Relaxed structures: I41md NbP(001) on Fm-3m TiC(100)

4 cells of NbP(001) on 5 of TiC(100), with [100] along [01-3]; the film is strained by +2.6% and +2.6% in the plane and −2.2% along its normal. The learned potential PET-MAD placed the film on the substrate, for up to three pairs of terminations. DFT then relaxed up to 6 Å on each side of the interface, with the rest of the substrate held and the rest of the film rigid, and the same atoms of each slab alone.

The interface (30 C, 20 Nb, 20 P and 30 Ti atoms), relaxed in r2SCAN+rVV10:
100
Lattice="3.0589 6.1178 0 -6.1178 3.0589 0 0 0 38.4" pbc="T T F"
C -0.001 0 6.731
C -3.06 3.059 6.731
C -0.001 3.059 6.731
C -3.06 6.118 6.731
C -0.001 6.118 6.731
Ti -1.531 1.53 6.832
Ti -4.59 4.589 6.832
Ti -1.531 4.589 6.832
Ti 1.528 4.589 6.832
Ti -1.531 7.648 6.832
Ti -0.001 0.002 8.921
C -1.531 1.529 8.904
Ti -3.06 3.061 8.921
Ti -0.001 3.061 8.921
C -4.59 4.588 8.904
C -1.531 4.588 8.904
C 1.528 4.588 8.904
Ti -3.06 6.12 8.921
Ti -0.001 6.12 8.921
C -1.531 7.647 8.904
Ti -1.531 1.532 11.065
C -3.059 3.058 11.057
C 0 3.058 11.057
Ti -4.589 4.591 11.065
Ti -1.531 4.591 11.065
Ti 1.528 4.591 11.065
C -3.059 6.117 11.057
C 0 6.117 11.057
C 3.059 6.117 11.057
Ti -1.53 7.65 11.065
Ti 0 0.004 13.197
C -1.53 1.526 13.231
Ti -3.06 3.055 13.213
Ti -0.006 3.052 13.2
C -4.584 4.591 13.236
C -1.533 4.587 13.242
C 1.524 4.593 13.241
Ti -3.057 6.121 13.204
Ti -0.004 6.125 13.21
C -1.528 7.65 13.233
Ti -4.551 4.593 15.345
Ti -1.534 4.594 15.337
Ti 1.51 4.598 15.317
Ti -1.556 1.513 15.367
C -3.047 3.06 15.409
C -0.005 3.065 15.373
C -3.062 6.135 15.402
C -0.026 6.105 15.415
Ti -1.531 7.646 15.352
C -3.059 9.17 15.38
Ti -0.003 2.976 17.379
Ti -6.088 3.091 17.383
Ti -3.013 3.042 17.495
Ti -0.072 6.086 17.518
Ti -3.113 6.205 17.474
C -1.497 1.459 17.597
C -4.512 4.622 17.596
C -1.545 7.701 17.655
C 1.449 4.649 17.818
C -1.552 4.536 17.855
Nb 1.592 6.53 19.73
Nb 0.035 3.711 19.819
Nb -3.014 4.929 19.809
Nb -1.552 8.061 19.763
P -2.289 2.687 20.642
P -5.36 4.303 20.637
P -0.738 5.883 20.673
P -3.76 7.273 20.665
Nb -0.747 1.974 22.541
Nb -3.808 3.499 22.532
Nb 0.788 5.033 22.55
Nb -2.267 6.55 22.567
P -1.506 4.262 23.466
P -4.571 5.792 23.469
P 0.021 7.325 23.468
P -3.036 8.854 23.461
Nb -2.271 2.733 25.351
Nb -5.33 4.262 25.351
Nb -0.742 5.792 25.351
Nb -3.801 7.321 25.351
P 0.024 3.5 26.253
P -3.035 5.03 26.253
P 1.553 6.559 26.253
P -1.506 8.088 26.253
Nb -1.506 4.261 28.121
Nb -4.565 5.791 28.121
Nb 0.023 7.32 28.121
Nb -3.035 8.85 28.121
P -0.742 1.966 29.047
P -3.801 3.496 29.047
P 0.788 5.025 29.047
P -2.271 6.555 29.047
Nb 0.024 3.498 30.975
Nb -3.035 5.028 30.975
Nb 1.553 6.557 30.975
Nb -1.506 8.087 30.975
P -2.273 2.734 31.8
P -5.332 4.263 31.8
P -0.744 5.793 31.8
P -3.803 7.322 31.8

The strained slab of I41md NbP(001) alone (20 Nb and 20 P atoms), relaxed in r2SCAN+rVV10:
40
Lattice="3.0589 6.1178 0 -6.1178 3.0589 0 0 0 25.6" pbc="T T F"
Nb -0.008 3.505 6.813
Nb -3.067 5.034 6.813
Nb 1.522 6.563 6.813
Nb -1.537 8.093 6.813
P -2.302 2.74 7.437
P -5.361 4.269 7.437
P -0.772 5.799 7.437
P -3.831 7.328 7.437
Nb -0.773 1.974 9.388
Nb -3.832 3.504 9.388
Nb 0.757 5.033 9.388
Nb -2.302 6.563 9.388
P -1.537 4.269 10.323
P -4.596 5.798 10.323
P -0.008 7.328 10.323
P -3.067 8.857 10.323
Nb -2.302 2.739 12.212
Nb -5.361 4.268 12.212
Nb -0.773 5.798 12.212
Nb -3.832 7.327 12.212
P -0.007 3.506 13.113
P -3.066 5.035 13.113
P 1.523 6.565 13.113
P -1.536 8.094 13.113
Nb -1.537 4.267 14.981
Nb -4.596 5.797 14.981
Nb -0.007 7.326 14.981
Nb -3.066 8.856 14.981
P -0.773 1.972 15.907
P -3.832 3.502 15.907
P 0.757 5.031 15.907
P -2.302 6.561 15.907
Nb -0.007 3.504 17.836
Nb -3.066 5.034 17.836
Nb 1.523 6.563 17.836
Nb -1.536 8.093 17.836
P -2.304 2.739 18.66
P -5.363 4.269 18.66
P -0.775 5.798 18.66
P -3.834 7.328 18.66
